Relaxed surfaces of LaRuSi (P4/nmm)

Miller indices refer to the conventional cell with roughly a = 4.3 Å, c = 7.2 Å. A slab's termination, or an adsorbate's site, needn't be the most stable one. Unless it was free, the lattice is the bulk crystal's, which may come from another functional.

A (001) slab with O added as an adsorbate (La4ORu4Si4), relaxed in RPBE with the first 8 atoms held:
13
Lattice="4.2797 4.2797 0 -4.2797 4.2797 0 0 0 20.1941" pbc="T T F"
La -1.07 3.21 6.612
La 3.21 3.21 6.612
Si 1.07 1.07 7.645
Si 1.07 5.35 7.645
Ru -1.07 1.07 8.847
Ru -3.21 3.21 8.847
Ru 1.07 3.21 8.847
Ru -1.07 5.35 8.847
Si -1.019 7.489 9.99
Si -1.083 3.21 10.054
La 1.248 5.199 11.156
La -3.032 5.5 11.156
O 2.761 3.21 11.664

A (001) slab with O added as an adsorbate (La4ORu4Si4), relaxed in RPBE with the first 8 atoms held:
13
Lattice="4.2797 4.2797 0 -4.2797 4.2797 0 0 0 20.1941" pbc="T T F"
La -1.07 3.21 6.612
La 3.21 3.21 6.612
Si 1.07 1.07 7.645
Si 1.07 5.35 7.645
Ru -1.07 1.07 8.847
Ru -3.21 3.21 8.847
Ru 1.07 3.21 8.847
Ru -1.07 5.35 8.847
Si 3.239 3.239 9.992
Si -1.078 3.202 10.056
La 1.072 5.352 11.11
La 1.254 1.254 11.194
O 2.983 2.983 11.679

A (001) slab with O added as an adsorbate (La4ORu4Si4), relaxed in RPBE with the first 8 atoms held:
13
Lattice="4.2797 4.2797 0 -4.2797 4.2797 0 0 0 20.1941" pbc="T T F"
La -1.07 3.21 6.612
La 3.21 3.21 6.612
Si 1.07 1.07 7.645
Si 1.07 5.35 7.645
Ru -1.07 1.07 8.847
Ru -3.21 3.21 8.847
Ru 1.07 3.21 8.847
Ru -1.07 5.35 8.847
Si 3.21 3.21 9.998
Si -1.07 3.21 10.057
La 1.07 1.07 11.134
La 1.07 5.35 11.134
O 3.21 3.21 11.696
